Relaxed surfaces of Nb4SiC3 (P63/mmc)

Miller indices refer to the conventional cell with roughly a = 3.2 Å, c = 23.0 Å. A slab's termination, or an adsorbate's site, needn't be the most stable one. Unless it was free, the lattice is the bulk crystal's, which may come from another functional.

A (10-10) slab (24 C, 32 Nb and 8 Si atoms), relaxed in RPBE with the first 48 atoms held:
64
Lattice="3.1988 0 0 0 23.1255 0 0 0 30.4781" pbc="T T F"
C 0 0 11.084
C 0 11.563 11.084
Nb 0 15.357 11.084
Nb 0 19.331 11.084
Nb 1.599 1.33 12.007
Nb 1.599 10.233 12.007
C 1.599 14.175 12.007
C 1.599 20.513 12.007
C 0 2.612 12.931
C 0 8.95 12.931
Nb 0 12.893 12.931
Si 0 17.344 12.931
Nb 0 21.795 12.931
C 1.599 0 13.854
Nb 1.599 3.795 13.854
Nb 1.599 7.768 13.854
C 1.599 11.563 13.854
Nb 1.599 15.357 13.854
Nb 1.599 19.331 13.854
Nb 0 1.33 14.777
Si 0 5.781 14.777
Nb 0 10.233 14.777
C 0 14.175 14.777
C 0 20.513 14.777
C 1.599 2.612 15.701
C 1.599 8.95 15.701
Nb 1.599 12.893 15.701
Si 1.599 17.344 15.701
Nb 1.599 21.795 15.701
C 0 0 16.624
Nb 0 3.795 16.624
Nb 0 7.768 16.624
C 0 11.563 16.624
Nb 0 15.357 16.624
Nb 0 19.331 16.624
Nb 1.599 1.33 17.548
Si 1.599 5.781 17.548
Nb 1.599 10.233 17.548
C 1.599 14.175 17.548
C 1.599 20.513 17.548
C 0 2.612 18.471
C 0 8.95 18.471
Nb 0 12.893 18.471
Nb 0 21.795 18.471
C 1.599 0 19.394
Nb 1.599 3.795 19.394
Nb 1.599 7.768 19.394
C 1.599 11.563 19.394
Si 0 17.344 7.591
Nb 1.599 15.336 8.466
Nb 1.599 19.353 8.466
C 0 14.074 9.16
C 0 20.614 9.16
Si 1.599 17.344 10.085
Nb 1.599 12.918 10.302
Nb 1.599 21.77 10.302
Nb 0 1.355 20.176
Nb 0 10.207 20.176
Si 0 5.781 20.393
C 1.599 2.511 21.318
C 1.599 9.052 21.318
Nb 0 3.773 22.012
Nb 0 7.79 22.012
Si 1.599 5.781 22.887

A (10-10) slab (24 C, 32 Nb and 8 Si atoms), relaxed in RPBE with the first 32 atoms held:
64
Lattice="3.1988 0 0 0 23.1255 0 0 0 30.4781" pbc="T T F"
Si 0 17.344 6.341
Nb 1.599 15.336 7.216
Nb 1.599 19.353 7.216
C 0 14.074 7.91
C 0 20.614 7.91
Si 1.599 17.344 8.835
Nb 1.599 12.918 9.052
Nb 1.599 21.77 9.052
C 0 0 9.834
C 0 11.563 9.834
Nb 0 15.357 9.834
Nb 0 19.331 9.834
Nb 1.599 1.33 10.757
Nb 1.599 10.233 10.757
C 1.599 14.175 10.757
C 1.599 20.513 10.757
C 0 2.612 11.681
C 0 8.95 11.681
Nb 0 12.893 11.681
Si 0 17.344 11.681
Nb 0 21.795 11.681
C 1.599 0 12.604
Nb 1.599 3.795 12.604
Nb 1.599 7.768 12.604
C 1.599 11.563 12.604
Nb 1.599 15.357 12.604
Nb 1.599 19.331 12.604
Nb 0 1.33 13.527
Si 0 5.781 13.527
Nb 0 10.233 13.527
C 0 14.175 13.527
C 0 20.513 13.527
C 1.599 2.67 14.368
C 1.599 8.892 14.368
Nb 1.599 12.837 14.384
Nb 1.599 21.851 14.384
Si 1.599 17.344 14.636
C 0 0.023 15.365
Nb 0 3.823 15.368
Nb 0 7.74 15.368
C 0 11.54 15.365
Nb 0 15.264 15.377
Nb 0 19.424 15.377
Nb 1.599 1.393 16.217
Si 1.599 5.781 16.249
Nb 1.599 10.17 16.217
C 1.599 14.139 16.321
C 1.599 20.549 16.321
Nb 0 12.716 17.073
Nb 0 21.973 17.073
C 0 2.63 17.209
C 0 8.932 17.209
C 1.599 0.013 18.12
Nb 1.599 3.881 18.105
Nb 1.599 7.682 18.105
C 1.599 11.549 18.12
Nb 0 1.383 18.884
Nb 0 10.18 18.884
Si 0 5.781 19.141
C 1.599 2.54 20.026
C 1.599 9.022 20.026
Nb 0 3.78 20.745
Nb 0 7.783 20.745
Si 1.599 5.781 21.638

A (10-10) slab with H added as an adsorbate (48 C, 1 H, 64 Nb and 16 Si atoms), relaxed in RPBE with the first 64 atoms held:
129
Lattice="6.3976 0 0 0 23.1255 0 0 0 30.4781" pbc="T T F"
Si 0 17.344 6.341
Si 3.199 17.344 6.341
Nb 1.599 15.336 7.216
Nb 4.798 15.336 7.216
Nb 1.599 19.353 7.216
Nb 4.798 19.353 7.216
C 0 14.074 7.91
C 3.199 14.074 7.91
C 0 20.614 7.91
C 3.199 20.614 7.91
Si 1.599 17.344 8.835
Si 4.798 17.344 8.835
Nb 1.599 12.918 9.052
Nb 4.798 12.918 9.052
Nb 1.599 21.77 9.052
Nb 4.798 21.77 9.052
C 0 0 9.834
C 3.199 0 9.834
C 0 11.563 9.834
C 3.199 11.563 9.834
Nb 0 15.357 9.834
Nb 3.199 15.357 9.834
Nb 0 19.331 9.834
Nb 3.199 19.331 9.834
Nb 1.599 1.33 10.757
Nb 4.798 1.33 10.757
Nb 1.599 10.233 10.757
Nb 4.798 10.233 10.757
C 1.599 14.175 10.757
C 4.798 14.175 10.757
C 1.599 20.513 10.757
C 4.798 20.513 10.757
C 0 2.612 11.681
C 3.199 2.612 11.681
C 0 8.95 11.681
C 3.199 8.95 11.681
Nb 0 12.893 11.681
Nb 3.199 12.893 11.681
Si 0 17.344 11.681
Si 3.199 17.344 11.681
Nb 0 21.795 11.681
Nb 3.199 21.795 11.681
C 1.599 0 12.604
C 4.798 0 12.604
Nb 1.599 3.795 12.604
Nb 4.798 3.795 12.604
Nb 1.599 7.768 12.604
Nb 4.798 7.768 12.604
C 1.599 11.563 12.604
C 4.798 11.563 12.604
Nb 1.599 15.357 12.604
Nb 4.798 15.357 12.604
Nb 1.599 19.331 12.604
Nb 4.798 19.331 12.604
Nb 0 1.33 13.527
Nb 3.199 1.33 13.527
Si 0 5.781 13.527
Si 3.199 5.781 13.527
Nb 0 10.233 13.527
Nb 3.199 10.233 13.527
C 0 14.175 13.527
C 3.199 14.175 13.527
C 0 20.513 13.527
C 3.199 20.513 13.527
C 1.599 2.662 14.364
C 4.798 2.662 14.364
C 1.599 8.901 14.364
C 4.798 8.901 14.364
Nb 1.599 12.839 14.387
Nb 4.798 12.838 14.388
Nb 1.599 21.849 14.387
Nb 4.798 21.85 14.388
Si 1.599 17.344 14.64
Si 4.798 17.344 14.64
C 0 0.021 15.367
C 3.199 0.021 15.367
Nb 0 3.816 15.357
Nb 3.198 3.816 15.357
Nb 0 7.747 15.357
Nb 3.198 7.747 15.357
C 0 11.542 15.367
C 3.199 11.542 15.367
Nb 0 15.261 15.381
Nb 3.199 15.261 15.381
Nb 0 19.427 15.381
Nb 3.199 19.427 15.381
Nb 1.599 1.388 16.217
Nb 4.798 1.386 16.217
Si 1.599 5.781 16.221
Si 4.798 5.781 16.222
Nb 1.599 10.175 16.217
Nb 4.798 10.177 16.217
C 1.599 14.136 16.331
C 4.798 14.136 16.329
C 1.599 20.552 16.331
C 4.798 20.552 16.329
Nb 0 12.712 17.083
Nb 3.199 12.712 17.083
Nb 0 21.976 17.083
Nb 3.199 21.976 17.083
C 0.008 2.622 17.195
C 3.191 2.622 17.195
C 0.008 8.941 17.195
C 3.191 8.941 17.195
C 1.599 0.029 18.132
C 4.798 0.024 18.134
Nb 1.599 3.888 18.075
Nb 4.798 3.863 18.059
Nb 1.599 7.675 18.075
Nb 4.798 7.7 18.059
C 1.599 11.534 18.132
C 4.798 11.539 18.134
Nb 3.2 1.404 18.894
Nb 6.396 1.404 18.894
Nb 3.2 10.159 18.894
Nb 6.396 10.159 18.894
Si 3.229 5.781 19.037
Si 6.367 5.781 19.037
C 1.599 2.614 20.001
C 4.798 2.588 20.044
C 1.599 8.949 20.001
C 4.798 8.975 20.044
Nb 3.201 3.875 20.71
Nb 6.395 3.875 20.71
Nb 3.201 7.687 20.71
Nb 6.395 7.687 20.71
Si 4.798 5.781 21.699
Si 1.599 5.781 22.089
H 1.599 5.781 23.606

A (10-10) slab with H added as an adsorbate (48 C, 1 H, 64 Nb and 16 Si atoms), relaxed in RPBE with the first 64 atoms held:
129
Lattice="6.3976 0 0 0 23.1255 0 0 0 30.4781" pbc="T T F"
Si 0 17.344 6.341
Si 3.199 17.344 6.341
Nb 1.599 15.336 7.216
Nb 4.798 15.336 7.216
Nb 1.599 19.353 7.216
Nb 4.798 19.353 7.216
C 0 14.074 7.91
C 3.199 14.074 7.91
C 0 20.614 7.91
C 3.199 20.614 7.91
Si 1.599 17.344 8.835
Si 4.798 17.344 8.835
Nb 1.599 12.918 9.052
Nb 4.798 12.918 9.052
Nb 1.599 21.77 9.052
Nb 4.798 21.77 9.052
C 0 0 9.834
C 3.199 0 9.834
C 0 11.563 9.834
C 3.199 11.563 9.834
Nb 0 15.357 9.834
Nb 3.199 15.357 9.834
Nb 0 19.331 9.834
Nb 3.199 19.331 9.834
Nb 1.599 1.33 10.757
Nb 4.798 1.33 10.757
Nb 1.599 10.233 10.757
Nb 4.798 10.233 10.757
C 1.599 14.175 10.757
C 4.798 14.175 10.757
C 1.599 20.513 10.757
C 4.798 20.513 10.757
C 0 2.612 11.681
C 3.199 2.612 11.681
C 0 8.95 11.681
C 3.199 8.95 11.681
Nb 0 12.893 11.681
Nb 3.199 12.893 11.681
Si 0 17.344 11.681
Si 3.199 17.344 11.681
Nb 0 21.795 11.681
Nb 3.199 21.795 11.681
C 1.599 0 12.604
C 4.798 0 12.604
Nb 1.599 3.795 12.604
Nb 4.798 3.795 12.604
Nb 1.599 7.768 12.604
Nb 4.798 7.768 12.604
C 1.599 11.563 12.604
C 4.798 11.563 12.604
Nb 1.599 15.357 12.604
Nb 4.798 15.357 12.604
Nb 1.599 19.331 12.604
Nb 4.798 19.331 12.604
Nb 0 1.33 13.527
Nb 3.199 1.33 13.527
Si 0 5.781 13.527
Si 3.199 5.781 13.527
Nb 0 10.233 13.527
Nb 3.199 10.233 13.527
C 0 14.175 13.527
C 3.199 14.175 13.527
C 0 20.513 13.527
C 3.199 20.513 13.527
C 1.596 2.671 14.369
C 4.801 2.671 14.369
C 1.595 8.891 14.369
C 4.802 8.891 14.369
Nb 1.602 12.84 14.383
Nb 4.796 12.84 14.383
Nb 1.6 21.847 14.382
Nb 4.798 21.847 14.382
Si 1.607 17.344 14.626
Si 4.79 17.344 14.626
C 0 0.021 15.365
C 3.199 0.022 15.363
Nb 0 3.829 15.379
Nb 3.199 3.817 15.37
Nb 0 7.736 15.377
Nb 3.199 7.744 15.37
C 0 11.542 15.364
C 3.199 11.542 15.362
Nb 0 15.275 15.371
Nb 3.199 15.267 15.374
Nb 0 19.415 15.372
Nb 3.199 19.421 15.372
Nb 1.602 1.395 16.22
Nb 4.796 1.395 16.22
Nb 1.606 10.171 16.217
Nb 4.792 10.171 16.217
Si 1.616 5.782 16.272
Si 4.782 5.782 16.272
C 1.597 14.146 16.316
C 4.801 14.146 16.316
C 1.597 20.542 16.317
C 4.801 20.542 16.317
Nb 0 12.732 17.063
Nb 3.199 12.715 17.074
Nb 0 21.956 17.066
Nb 3.199 21.968 17.068
C 0 2.62 17.211
C 3.199 2.632 17.199
C 0 8.948 17.206
C 3.199 8.929 17.213
C 1.598 0.002 18.112
C 4.8 0.002 18.112
Nb 1.6 3.866 18.107
Nb 4.798 3.866 18.107
Nb 1.59 7.696 18.116
Nb 4.808 7.696 18.116
C 1.598 11.563 18.116
C 4.799 11.563 18.116
Nb 0 1.342 18.872
Nb 3.199 1.384 18.877
Nb 0 10.227 18.863
Nb 3.199 10.174 18.893
Si 3.199 5.775 19.049
Si 0 5.742 19.302
C 1.633 2.525 20.016
C 4.764 2.525 20.016
C 1.64 9.037 20.019
C 4.757 9.037 20.019
Nb 3.199 3.86 20.719
Nb 3.199 7.686 20.711
Nb 0 7.933 20.751
Nb 0 3.521 20.916
Si 1.293 5.777 21.606
Si 5.104 5.777 21.606
H 0 2.977 22.66

A (10-10) slab with N added as an adsorbate (48 C, 1 N, 64 Nb and 16 Si atoms), relaxed in RPBE with the first 64 atoms held:
129
Lattice="6.3976 0 0 0 23.1255 0 0 0 30.4781" pbc="T T F"
Si 0 17.344 6.341
Si 3.199 17.344 6.341
Nb 1.599 15.336 7.216
Nb 4.798 15.336 7.216
Nb 1.599 19.353 7.216
Nb 4.798 19.353 7.216
C 0 14.074 7.91
C 3.199 14.074 7.91
C 0 20.614 7.91
C 3.199 20.614 7.91
Si 1.599 17.344 8.835
Si 4.798 17.344 8.835
Nb 1.599 12.918 9.052
Nb 4.798 12.918 9.052
Nb 1.599 21.77 9.052
Nb 4.798 21.77 9.052
C 0 0 9.834
C 3.199 0 9.834
C 0 11.563 9.834
C 3.199 11.563 9.834
Nb 0 15.357 9.834
Nb 3.199 15.357 9.834
Nb 0 19.331 9.834
Nb 3.199 19.331 9.834
Nb 1.599 1.33 10.757
Nb 4.798 1.33 10.757
Nb 1.599 10.233 10.757
Nb 4.798 10.233 10.757
C 1.599 14.175 10.757
C 4.798 14.175 10.757
C 1.599 20.513 10.757
C 4.798 20.513 10.757
C 0 2.612 11.681
C 3.199 2.612 11.681
C 0 8.95 11.681
C 3.199 8.95 11.681
Nb 0 12.893 11.681
Nb 3.199 12.893 11.681
Si 0 17.344 11.681
Si 3.199 17.344 11.681
Nb 0 21.795 11.681
Nb 3.199 21.795 11.681
C 1.599 0 12.604
C 4.798 0 12.604
Nb 1.599 3.795 12.604
Nb 4.798 3.795 12.604
Nb 1.599 7.768 12.604
Nb 4.798 7.768 12.604
C 1.599 11.563 12.604
C 4.798 11.563 12.604
Nb 1.599 15.357 12.604
Nb 4.798 15.357 12.604
Nb 1.599 19.331 12.604
Nb 4.798 19.331 12.604
Nb 0 1.33 13.527
Nb 3.199 1.33 13.527
Si 0 5.781 13.527
Si 3.199 5.781 13.527
Nb 0 10.233 13.527
Nb 3.199 10.233 13.527
C 0 14.175 13.527
C 3.199 14.175 13.527
C 0 20.513 13.527
C 3.199 20.513 13.527
C 1.599 2.671 14.367
C 4.798 2.668 14.365
C 1.599 8.897 14.367
C 4.798 8.896 14.366
Nb 1.599 12.839 14.384
Nb 4.798 12.84 14.384
Nb 1.599 21.849 14.383
Nb 4.798 21.851 14.386
Si 1.599 17.343 14.632
Si 4.798 17.342 14.629
C 0 0.026 15.365
C 3.198 0.026 15.365
Nb 3.201 3.819 15.371
Nb 6.395 3.819 15.371
Nb 0.001 7.747 15.362
Nb 3.198 7.747 15.362
C 0 11.541 15.365
C 3.199 11.541 15.365
Nb 0 15.267 15.376
Nb 3.199 15.267 15.376
Nb 0 19.426 15.378
Nb 3.199 19.426 15.378
Nb 1.599 1.396 16.218
Nb 4.798 1.392 16.219
Si 1.599 5.788 16.236
Si 4.798 5.783 16.237
Nb 1.599 10.173 16.22
Nb 4.798 10.172 16.218
C 1.599 14.143 16.322
C 4.798 14.142 16.322
C 1.599 20.545 16.325
C 4.798 20.541 16.322
Nb 0 12.719 17.073
Nb 3.199 12.719 17.073
Nb 0 21.97 17.074
Nb 3.199 21.97 17.074
C 0.005 2.633 17.21
C 3.194 2.633 17.21
C 0.001 8.933 17.207
C 3.198 8.933 17.207
C 1.599 0.017 18.105
C 4.798 0 18.12
Nb 1.599 3.893 18.11
Nb 4.798 3.881 18.088
Nb 1.599 7.675 18.1
Nb 4.798 7.684 18.09
C 1.599 11.551 18.122
C 4.798 11.553 18.12
Nb 3.212 1.385 18.883
Nb 6.385 1.385 18.883
Nb 0.003 10.185 18.885
Nb 3.196 10.185 18.885
Si 3.211 5.778 19.149
Si 6.385 5.778 19.149
C 1.599 2.547 19.918
C 1.599 9.015 20.012
C 4.798 9.031 20.032
C 4.798 2.509 20.083
Nb 3.207 7.783 20.74
Nb 6.39 7.783 20.74
Nb 0.059 3.785 20.784
Nb 3.14 3.785 20.784
Si 4.798 5.85 21.651
Si 1.599 6.03 21.986
N 1.599 4.315 22.149

A (10-10) slab with N added as an adsorbate (48 C, 1 N, 64 Nb and 16 Si atoms), relaxed in RPBE with the first 64 atoms held:
129
Lattice="6.3976 0 0 0 23.1255 0 0 0 30.4781" pbc="T T F"
Si 0 17.344 6.341
Si 3.199 17.344 6.341
Nb 1.599 15.336 7.216
Nb 4.798 15.336 7.216
Nb 1.599 19.353 7.216
Nb 4.798 19.353 7.216
C 0 14.074 7.91
C 3.199 14.074 7.91
C 0 20.614 7.91
C 3.199 20.614 7.91
Si 1.599 17.344 8.835
Si 4.798 17.344 8.835
Nb 1.599 12.918 9.052
Nb 4.798 12.918 9.052
Nb 1.599 21.77 9.052
Nb 4.798 21.77 9.052
C 0 0 9.834
C 3.199 0 9.834
C 0 11.563 9.834
C 3.199 11.563 9.834
Nb 0 15.357 9.834
Nb 3.199 15.357 9.834
Nb 0 19.331 9.834
Nb 3.199 19.331 9.834
Nb 1.599 1.33 10.757
Nb 4.798 1.33 10.757
Nb 1.599 10.233 10.757
Nb 4.798 10.233 10.757
C 1.599 14.175 10.757
C 4.798 14.175 10.757
C 1.599 20.513 10.757
C 4.798 20.513 10.757
C 0 2.612 11.681
C 3.199 2.612 11.681
C 0 8.95 11.681
C 3.199 8.95 11.681
Nb 0 12.893 11.681
Nb 3.199 12.893 11.681
Si 0 17.344 11.681
Si 3.199 17.344 11.681
Nb 0 21.795 11.681
Nb 3.199 21.795 11.681
C 1.599 0 12.604
C 4.798 0 12.604
Nb 1.599 3.795 12.604
Nb 4.798 3.795 12.604
Nb 1.599 7.768 12.604
Nb 4.798 7.768 12.604
C 1.599 11.563 12.604
C 4.798 11.563 12.604
Nb 1.599 15.357 12.604
Nb 4.798 15.357 12.604
Nb 1.599 19.331 12.604
Nb 4.798 19.331 12.604
Nb 0 1.33 13.527
Nb 3.199 1.33 13.527
Si 0 5.781 13.527
Si 3.199 5.781 13.527
Nb 0 10.233 13.527
Nb 3.199 10.233 13.527
C 0 14.175 13.527
C 3.199 14.175 13.527
C 0 20.513 13.527
C 3.199 20.513 13.527
C 1.599 2.666 14.366
C 4.799 2.666 14.366
C 1.599 8.897 14.366
C 4.799 8.897 14.366
Nb 1.601 12.841 14.384
Nb 4.796 12.841 14.384
Nb 1.601 21.847 14.384
Nb 4.796 21.847 14.384
Si 1.626 17.344 14.639
Si 4.772 17.344 14.639
C 0 0.035 15.369
C 3.199 0.032 15.37
Nb 0 3.818 15.36
Nb 3.199 3.819 15.36
Nb 0 7.744 15.36
Nb 3.199 7.744 15.36
C 0 11.528 15.369
C 3.199 11.53 15.37
Nb 0 15.229 15.419
Nb 3.199 15.236 15.376
Nb 0 19.459 15.419
Nb 3.199 19.452 15.376
N 0 17.344 15.559
Nb 1.599 1.403 16.224
Nb 4.799 1.403 16.224
Si 1.6 5.781 16.234
Si 4.798 5.781 16.234
Nb 1.599 10.16 16.224
Nb 4.799 10.16 16.224
C 1.592 14.12 16.346
C 4.806 14.12 16.346
C 1.592 20.568 16.346
C 4.806 20.568 16.346
Nb 0 12.697 17.088
Nb 3.199 12.702 17.08
Nb 0 21.991 17.088
Nb 3.199 21.986 17.08
C 0 2.642 17.212
C 3.199 2.64 17.214
C 0 8.921 17.212
C 3.199 8.923 17.214
C 1.598 0.034 18.131
C 4.799 0.034 18.131
Nb 1.599 3.895 18.102
Nb 4.798 3.895 18.102
Nb 1.599 7.668 18.102
Nb 4.798 7.668 18.102
C 1.598 11.529 18.131
C 4.799 11.529 18.131
Nb 0 1.396 18.889
Nb 3.199 1.393 18.889
Nb 0 10.167 18.889
Nb 3.199 10.17 18.889
Si 0 5.781 19.141
Si 3.199 5.781 19.139
C 1.6 2.559 20.031
C 4.798 2.559 20.031
C 1.6 9.004 20.031
C 4.798 9.004 20.031
Nb 0 3.798 20.755
Nb 3.199 3.799 20.752
Nb 0 7.765 20.755
Nb 3.199 7.764 20.752
Si 1.6 5.781 21.677
Si 4.798 5.781 21.677

A (10-10) slab (48 C, 64 Nb and 16 Si atoms), relaxed in RPBE with the first 64 atoms held:
128
Lattice="6.3976 0 0 0 23.1255 0 0 0 30.4781" pbc="T T F"
Si 0 17.344 6.341
Si 3.199 17.344 6.341
Nb 1.599 15.336 7.216
Nb 4.798 15.336 7.216
Nb 1.599 19.353 7.216
Nb 4.798 19.353 7.216
C 0 14.074 7.91
C 3.199 14.074 7.91
C 0 20.614 7.91
C 3.199 20.614 7.91
Si 1.599 17.344 8.835
Si 4.798 17.344 8.835
Nb 1.599 12.918 9.052
Nb 4.798 12.918 9.052
Nb 1.599 21.77 9.052
Nb 4.798 21.77 9.052
C 0 0 9.834
C 3.199 0 9.834
C 0 11.563 9.834
C 3.199 11.563 9.834
Nb 0 15.357 9.834
Nb 3.199 15.357 9.834
Nb 0 19.331 9.834
Nb 3.199 19.331 9.834
Nb 1.599 1.33 10.757
Nb 4.798 1.33 10.757
Nb 1.599 10.233 10.757
Nb 4.798 10.233 10.757
C 1.599 14.175 10.757
C 4.798 14.175 10.757
C 1.599 20.513 10.757
C 4.798 20.513 10.757
C 0 2.612 11.681
C 3.199 2.612 11.681
C 0 8.95 11.681
C 3.199 8.95 11.681
Nb 0 12.893 11.681
Nb 3.199 12.893 11.681
Si 0 17.344 11.681
Si 3.199 17.344 11.681
Nb 0 21.795 11.681
Nb 3.199 21.795 11.681
C 1.599 0 12.604
C 4.798 0 12.604
Nb 1.599 3.795 12.604
Nb 4.798 3.795 12.604
Nb 1.599 7.768 12.604
Nb 4.798 7.768 12.604
C 1.599 11.563 12.604
C 4.798 11.563 12.604
Nb 1.599 15.357 12.604
Nb 4.798 15.357 12.604
Nb 1.599 19.331 12.604
Nb 4.798 19.331 12.604
Nb 0 1.33 13.527
Nb 3.199 1.33 13.527
Si 0 5.781 13.527
Si 3.199 5.781 13.527
Nb 0 10.233 13.527
Nb 3.199 10.233 13.527
C 0 14.175 13.527
C 3.199 14.175 13.527
C 0 20.513 13.527
C 3.199 20.513 13.527
C 1.599 2.668 14.367
C 4.798 2.667 14.367
C 1.599 8.894 14.368
C 4.798 8.894 14.368
Nb 1.599 12.838 14.385
Nb 4.798 12.838 14.385
Nb 1.599 21.849 14.385
Nb 4.798 21.849 14.385
Si 1.599 17.342 14.634
Si 4.798 17.342 14.634
C 0 0.022 15.365
C 3.199 0.022 15.365
Nb 0 3.817 15.364
Nb 3.199 3.817 15.364
Nb 0 7.742 15.364
Nb 3.199 7.742 15.364
C 0 11.538 15.366
C 3.199 11.538 15.366
Nb 0 15.263 15.379
Nb 3.199 15.263 15.379
Nb 0 19.422 15.376
Nb 3.199 19.422 15.376
Nb 1.599 1.392 16.22
Nb 4.798 1.391 16.219
Si 1.599 5.779 16.245
Si 4.798 5.779 16.241
Nb 1.599 10.167 16.221
Nb 4.798 10.167 16.22
C 1.599 14.138 16.324
C 4.798 14.138 16.324
C 1.599 20.546 16.322
C 4.798 20.546 16.322
Nb 0 12.713 17.076
Nb 3.199 12.713 17.076
Nb 0 21.97 17.075
Nb 3.199 21.97 17.075
C 3.2 2.628 17.21
C 6.397 2.628 17.21
C 3.2 8.928 17.21
C 6.397 8.928 17.21
C 1.599 0.009 18.121
C 4.798 0.009 18.122
Nb 1.599 3.88 18.103
Nb 4.798 3.88 18.101
Nb 1.599 7.675 18.103
Nb 4.798 7.674 18.101
C 1.599 11.546 18.124
C 4.798 11.546 18.123
Nb 0.001 1.377 18.885
Nb 3.198 1.377 18.885
Nb 0 10.176 18.886
Nb 3.199 10.176 18.886
Si 0 5.777 19.142
Si 3.199 5.777 19.142
C 1.599 2.535 20.027
C 4.798 2.536 20.026
C 1.599 9.017 20.027
C 4.798 9.016 20.026
Nb 0.001 3.776 20.744
Nb 3.198 3.776 20.744
Nb 0.002 7.775 20.744
Nb 3.197 7.775 20.744
Si 4.798 5.776 21.627
Si 1.599 5.774 21.657

A (0001) slab (12 C, 16 Nb and 4 Si atoms), relaxed in RPBE with the first 22 atoms held:
32
Lattice="3.1988 0 0 0 5.5405 0 0 0 35.9188" pbc="T T F"
C 1.599 0.923 10.559
C 0 3.694 10.559
Nb 0 1.847 11.841
Nb 1.599 4.617 11.841
C 0 0 13.171
C 1.599 2.77 13.171
Nb 1.599 0.923 14.501
Nb 0 3.694 14.501
C 0 1.847 15.784
C 1.599 4.617 15.784
Nb 0 0 16.966
Nb 1.599 2.77 16.966
Si 1.599 0.923 18.953
Si 0 3.694 18.953
Nb 0 0 20.94
Nb 1.599 2.77 20.94
C 0 1.847 22.122
C 1.599 4.617 22.122
Nb 1.599 0.923 23.404
Nb 0 3.694 23.404
C 0 0 24.734
C 1.599 2.77 24.734
Si 1.599 0.337 7.238
Si 0 2.075 7.222
Nb 0 0.026 9.401
Nb 1.599 2.7 9.361
Nb 0 1.847 26.061
Nb 1.599 4.617 26.061
C 1.599 0.923 27.393
C 0 3.694 27.393
Nb 0 0 28.497
Nb 1.599 2.77 28.497

A (0001) slab with CO added as an adsorbate (25 C, 32 Nb, 1 O and 8 Si atoms), relaxed in RPBE with the first 52 atoms held:
66
Lattice="3.1988 5.5405 0 -3.1988 5.5405 0 0 0 35.9188" pbc="T T F"
Si 0 2.075 5.972
Si -1.599 5.877 5.988
Si 1.599 5.877 5.988
Si 0 7.615 5.972
Nb -1.599 8.24 8.111
Nb 1.599 8.24 8.111
Nb 0 0.026 8.151
Nb 0 5.567 8.151
C 0 3.694 9.309
C -1.599 6.464 9.309
C 1.599 6.464 9.309
C 0 9.234 9.309
Nb 0 1.847 10.591
Nb -1.599 4.617 10.591
Nb 1.599 4.617 10.591
Nb 0 7.387 10.591
C 0 0 11.921
C -1.599 2.77 11.921
C 1.599 2.77 11.921
C 0 5.541 11.921
Nb 0 3.694 13.251
Nb -1.599 6.464 13.251
Nb 1.599 6.464 13.251
Nb 0 9.234 13.251
C 0 1.847 14.534
C -1.599 4.617 14.534
C 1.599 4.617 14.534
C 0 7.387 14.534
Nb 0 0 15.716
Nb -1.599 2.77 15.716
Nb 1.599 2.77 15.716
Nb 0 5.541 15.716
Si 0 3.694 17.703
Si -1.599 6.464 17.703
Si 1.599 6.464 17.703
Si 0 9.234 17.703
Nb 0 0 19.69
Nb -1.599 2.77 19.69
Nb 1.599 2.77 19.69
Nb 0 5.541 19.69
C 0 1.847 20.872
C -1.599 4.617 20.872
C 1.599 4.617 20.872
C 0 7.387 20.872
Nb 0 3.694 22.154
Nb -1.599 6.464 22.154
Nb 1.599 6.464 22.154
Nb 0 9.234 22.154
C 0 0 23.484
C -1.599 2.77 23.484
C 1.599 2.77 23.484
C 0 5.541 23.484
Nb -0.005 1.844 24.793
Nb -1.604 4.614 24.82
Nb 1.628 4.625 24.825
Nb 0.021 7.408 24.825
C -0.011 3.692 26.103
C -1.607 6.455 26.103
C 1.604 6.467 26.142
C 0.021 9.246 26.167
Nb 0.004 5.543 27.217
Nb -0.003 0.047 27.289
Nb -1.561 2.744 27.289
Nb 1.503 2.715 27.29
C 0.222 1.976 28.717
O -0.776 1.399 29.249

A (0001) slab with CO added as an adsorbate (25 C, 32 Nb, 1 O and 8 Si atoms), relaxed in RPBE with the first 52 atoms held:
66
Lattice="3.1988 5.5405 0 -3.1988 5.5405 0 0 0 35.9188" pbc="T T F"
Si 0 2.075 5.972
Si -1.599 5.877 5.988
Si 1.599 5.877 5.988
Si 0 7.615 5.972
Nb -1.599 8.24 8.111
Nb 1.599 8.24 8.111
Nb 0 0.026 8.151
Nb 0 5.567 8.151
C 0 3.694 9.309
C -1.599 6.464 9.309
C 1.599 6.464 9.309
C 0 9.234 9.309
Nb 0 1.847 10.591
Nb -1.599 4.617 10.591
Nb 1.599 4.617 10.591
Nb 0 7.387 10.591
C 0 0 11.921
C -1.599 2.77 11.921
C 1.599 2.77 11.921
C 0 5.541 11.921
Nb 0 3.694 13.251
Nb -1.599 6.464 13.251
Nb 1.599 6.464 13.251
Nb 0 9.234 13.251
C 0 1.847 14.534
C -1.599 4.617 14.534
C 1.599 4.617 14.534
C 0 7.387 14.534
Nb 0 0 15.716
Nb -1.599 2.77 15.716
Nb 1.599 2.77 15.716
Nb 0 5.541 15.716
Si 0 3.694 17.703
Si -1.599 6.464 17.703
Si 1.599 6.464 17.703
Si 0 9.234 17.703
Nb 0 0 19.69
Nb -1.599 2.77 19.69
Nb 1.599 2.77 19.69
Nb 0 5.541 19.69
C 0 1.847 20.872
C -1.599 4.617 20.872
C 1.599 4.617 20.872
C 0 7.387 20.872
Nb 0 3.694 22.154
Nb -1.599 6.464 22.154
Nb 1.599 6.464 22.154
Nb 0 9.234 22.154
C 0 0 23.484
C -1.599 2.77 23.484
C 1.599 2.77 23.484
C 0 5.541 23.484
Nb 0 1.833 24.819
Nb -1.612 4.623 24.819
Nb 1.608 4.622 24.796
Nb -0.008 7.382 24.847
C 0.016 3.702 26.036
C 1.61 6.441 26.146
C -0.015 9.254 26.145
C -1.599 6.464 26.196
Nb 3.182 5.531 27.248
Nb -1.535 2.807 27.273
Nb 1.558 2.805 27.273
Nb 0.009 5.487 27.273
C -0.281 3.531 28.74
O 0.722 4.111 29.248
